Relaxed structures from a DFT study of these cases:
- isopropoxodimethylaluminium adsorbed on a full inhibitor layer of acetylacetone (enol) (bound by Hacac → C5H7O2* + ½ H2; 2.7 per nm²) on bare W(110)
- the reaction [C5H7O2]* + AlMe2(OiPr) → Me* + [C5H7O2]AlMe(OiPr)* (AlMe2(OiPr) = isopropoxodimethylaluminium) at a full inhibitor layer of acetylacetone (enol) (bound by Hacac → C5H7O2* + ½ H2; 2.7 per nm²) on bare W(110)
- the reaction AlMe2(OiPr) → AlMe(OiPr)* + Me* (AlMe2(OiPr) = isopropoxodimethylaluminium) at a full inhibitor layer of acetylacetone (enol) (bound by Hacac → C5H7O2* + ½ H2; 2.7 per nm²) on bare W(110)
- the reaction AlMe2(OiPr) → AlC4H10O* + CH3* (AlMe2(OiPr) = isopropoxodimethylaluminium) at a full inhibitor layer of acetylacetone (enol) (bound by Hacac → C5H7O2* + ½ H2; 2.7 per nm²) on bare W(110)
- isopropoxodimethylaluminium adsorbed on a full inhibitor layer of acetylacetone (enol) (bound by Hacac → C5H7O2* + ½ H2; 2.7 per nm²), less one molecule per cell, on bare W(110)
- the reaction AlMe2(OiPr) → AlC4H10O* + CH3* (AlMe2(OiPr) = isopropoxodimethylaluminium) at a full inhibitor layer of acetylacetone (enol) (bound by Hacac → C5H7O2* + ½ H2; 2.7 per nm²), less one molecule per cell, on bare W(110)

They can include metastable forms and reference structures, such as a clean host or a free molecule. Learned potentials proposed many of the starting structures, and made any amorphous part.

A slab (AlC20H34O7W84), relaxed in r2SCAN+rVV10 with the first 42 atoms held:
146
Lattice="12.9382 0 0 -5.9863 11.47 0 0 0 27.5" pbc="T T F"
W 3.862 0.273 6
W 11.586 0.819 6
W 6.373 1.365 6
W 1.159 1.912 6
W 8.883 2.458 6
W 3.669 3.004 6
W -1.545 3.55 6
W 6.179 4.096 6
W 0.965 4.643 6
W 8.69 5.189 6
W 3.476 5.735 6
W -1.738 6.281 6
W 5.986 6.827 6
W 0.772 7.374 6
W 8.497 7.92 6
W 3.283 8.466 6
W -1.931 9.012 6
W 5.793 9.558 6
W 0.579 10.104 6
W -4.635 10.651 6
W 3.09 11.197 6
W 0 0 8.235
W 7.724 0.546 8.235
W 2.51 1.092 8.235
W 10.235 1.639 8.235
W 5.021 2.185 8.235
W -0.193 2.731 8.235
W 7.531 3.277 8.235
W 2.317 3.823 8.235
W 10.042 4.37 8.235
W 4.828 4.916 8.235
W -0.386 5.462 8.235
W 7.338 6.008 8.235
W 2.124 6.554 8.235
W -3.09 7.101 8.235
W 4.635 7.647 8.235
W -0.579 8.193 8.235
W 7.145 8.739 8.235
W 1.931 9.285 8.235
W -3.283 9.832 8.235
W 4.441 10.378 8.235
W -0.772 10.924 8.235
W 3.667 2.987 10.404
W 8.669 5.2 10.447
W 3.846 0.277 10.465
W 11.592 0.836 10.455
W 6.387 1.351 10.506
W 1.148 1.887 10.499
W 8.865 2.473 10.471
W -1.539 3.542 10.488
W 6.169 4.091 10.474
W 0.964 4.657 10.468
W 3.472 5.737 10.472
W -1.766 6.267 10.461
W 5.982 6.828 10.475
W 0.775 7.361 10.477
W 8.494 7.921 10.519
W 3.265 8.442 10.472
W -1.918 8.996 10.453
W 5.774 9.568 10.453
W 0.608 10.109 10.478
W -4.639 10.631 10.527
W 3.105 11.199 10.464
W 2.37 3.787 12.571
W 4.803 4.896 12.628
W -0.398 5.468 12.628
W 4.646 7.634 12.643
W -0.581 8.121 12.57
W 4.432 10.314 12.555
W 7.852 0.567 12.719
W 2.561 1.09 12.658
W 10.23 1.618 12.673
W 4.999 2.18 12.678
W -0.119 2.791 12.68
W 7.55 3.271 12.662
W 10.013 4.373 12.672
W 7.281 5.987 12.652
W -3.149 7.102 12.689
W 7.06 8.771 12.738
W 1.893 9.24 12.673
W -3.141 9.812 12.7
W -0.778 10.868 12.656
W 2.091 6.536 12.819
W 6.938 11.425 12.803
O 12.06 1.543 14.16
O 1.198 10.7 14.191
O 7.467 1.974 14.306
C 5.521 6.12 14.339
O -3.556 8.516 14.295
O -3.408 11.229 14.281
O -0.437 4.33 14.471
C 6.083 2.061 14.648
C 5.365 0.782 14.654
C 10.778 1.721 14.747
C 10.339 3.106 14.737
C -1.882 4.388 14.703
H 6.572 6.107 14.725
H 5.13 7.125 14.666
C 8.017 8.619 14.71
C 7.451 9.999 14.693
C -0.129 10.873 14.701
C -4.767 11.288 14.676
Al 1.445 4.609 14.945
H 4.972 5.387 14.962
O 1.947 6.375 14.964
H 4.418 0.847 15.184
H 9.387 3.195 15.253
H 6.581 10.035 15.346
H 1.496 8.318 15.352
H -0.452 8.928 15.539
H -1.93 6.363 15.556
H 4.675 11.229 15.583
H 1.295 1.717 15.658
H 6.432 3.875 15.734
C -2.202 5.338 15.823
H 3.857 8.183 15.753
C -0.531 9.978 15.824
C 1.092 0.676 15.9
C 10.416 0.79 15.858
C 5.906 2.927 15.867
H 8.105 6.81 15.865
C 1.839 7.448 15.924
H 9.337 0.839 16.017
H 4.848 3.136 16.04
H 9.664 5.317 16.018
C 7.798 7.85 15.982
H -1.578 10.171 16.064
H 0.101 0.611 16.339
H 6.751 7.875 16.287
H -0.135 6.836 16.543
C 3.196 7.772 16.518
H 1.824 0.341 16.645
H 2.434 2.996 16.723
H -1.679 5.05 16.744
H 0.078 10.155 16.721
H 10.92 1.044 16.8
H 6.315 2.427 16.755
C 1.862 3.924 16.75
H 8.402 8.293 16.783
H 3.655 6.882 16.956
C 0.818 7.114 16.993
H 2.48 4.659 17.272
H 3.081 8.525 17.301
H 0.975 3.738 17.366
H 1.158 6.298 17.629
H 0.648 7.987 17.625

A slab (AlC20H34O7W84), relaxed in r2SCAN+rVV10 with the first 42 atoms held:
146
Lattice="12.9382 0 0 -5.9863 11.47 0 0 0 27.5" pbc="T T F"
W 3.862 0.273 6
W 11.586 0.819 6
W 6.373 1.365 6
W 1.159 1.912 6
W 8.883 2.458 6
W 3.669 3.004 6
W -1.545 3.55 6
W 6.179 4.096 6
W 0.965 4.643 6
W 8.69 5.189 6
W 3.476 5.735 6
W -1.738 6.281 6
W 5.986 6.827 6
W 0.772 7.374 6
W 8.497 7.92 6
W 3.283 8.466 6
W -1.931 9.012 6
W 5.793 9.558 6
W 0.579 10.104 6
W -4.635 10.651 6
W 3.09 11.197 6
W 0 0 8.235
W 7.724 0.546 8.235
W 2.51 1.092 8.235
W 10.235 1.639 8.235
W 5.021 2.185 8.235
W -0.193 2.731 8.235
W 7.531 3.277 8.235
W 2.317 3.823 8.235
W 10.042 4.37 8.235
W 4.828 4.916 8.235
W -0.386 5.462 8.235
W 7.338 6.008 8.235
W 2.124 6.554 8.235
W -3.09 7.101 8.235
W 4.635 7.647 8.235
W -0.579 8.193 8.235
W 7.145 8.739 8.235
W 1.931 9.285 8.235
W -3.283 9.832 8.235
W 4.441 10.378 8.235
W -0.772 10.924 8.235
W 3.667 2.987 10.404
W 8.669 5.2 10.447
W 3.846 0.277 10.466
W 11.591 0.835 10.454
W 6.387 1.35 10.506
W 1.148 1.887 10.5
W 8.866 2.473 10.471
W -1.539 3.54 10.488
W 6.169 4.091 10.475
W 0.965 4.657 10.468
W 3.472 5.737 10.473
W -1.766 6.267 10.461
W 5.981 6.827 10.476
W 0.775 7.36 10.477
W 8.495 7.92 10.518
W 3.265 8.441 10.472
W -1.918 8.996 10.452
W 5.773 9.568 10.453
W 0.608 10.109 10.478
W -4.639 10.631 10.528
W 3.105 11.2 10.464
W 2.369 3.787 12.571
W 4.802 4.896 12.629
W -0.398 5.468 12.628
W 4.644 7.634 12.644
W -0.583 8.12 12.569
W 4.43 10.311 12.554
W 7.848 0.57 12.719
W 2.562 1.09 12.656
W 10.23 1.617 12.677
W 4.999 2.18 12.68
W -0.122 2.793 12.678
W 7.552 3.272 12.658
W 10.012 4.374 12.672
W 7.281 5.988 12.652
W -3.15 7.102 12.689
W 7.06 8.77 12.738
W 1.891 9.241 12.672
W -3.141 9.813 12.7
W -0.78 10.867 12.656
W 2.09 6.537 12.821
W 6.936 11.423 12.802
O 12.051 1.543 14.154
O 1.185 10.699 14.184
O 7.454 1.976 14.305
C 5.52 6.12 14.34
O -3.556 8.517 14.295
O -3.411 11.229 14.281
O -0.44 4.328 14.469
C 5.355 0.779 14.659
C 10.771 1.724 14.749
C 6.072 2.058 14.654
C 10.333 3.11 14.736
C -1.885 4.389 14.703
H 6.57 6.109 14.728
H 5.126 7.124 14.666
C 8.017 8.619 14.709
C 7.45 9.998 14.692
C -0.138 10.871 14.703
C -4.77 11.289 14.674
Al 1.442 4.607 14.945
H 4.972 5.387 14.963
O 1.944 6.373 14.967
H 4.407 0.842 15.187
H 9.381 3.2 15.252
H 6.581 10.034 15.345
H 1.527 8.323 15.363
H -0.446 8.922 15.528
H -1.935 6.365 15.554
H 4.681 11.237 15.596
H 1.298 1.719 15.654
H 6.423 3.872 15.734
C -2.203 5.339 15.823
H 3.878 8.141 15.793
C -0.535 9.969 15.821
C 1.088 0.679 15.897
C 10.416 0.797 15.865
C 5.897 2.925 15.871
H 8.107 6.809 15.865
C 1.845 7.442 15.932
H 9.338 0.842 16.026
H 4.84 3.134 16.047
H 9.665 5.315 16.024
C 7.799 7.85 15.981
H -1.583 10.151 16.06
H 0.094 0.621 16.332
H 6.752 7.874 16.286
H -0.152 6.881 16.52
C 3.201 7.733 16.546
H 1.815 0.342 16.646
H 2.464 3.01 16.71
C 1.849 3.91 16.748
H -1.673 5.054 16.742
H 0.072 10.145 16.719
H 10.919 1.059 16.805
H 6.309 2.426 16.758
H 8.402 8.293 16.783
H 3.639 6.83 16.977
C 0.803 7.12 16.984
H 0.958 3.666 17.336
H 2.421 4.658 17.304
H 3.091 8.478 17.337
H 1.11 6.281 17.609
H 0.654 7.985 17.632
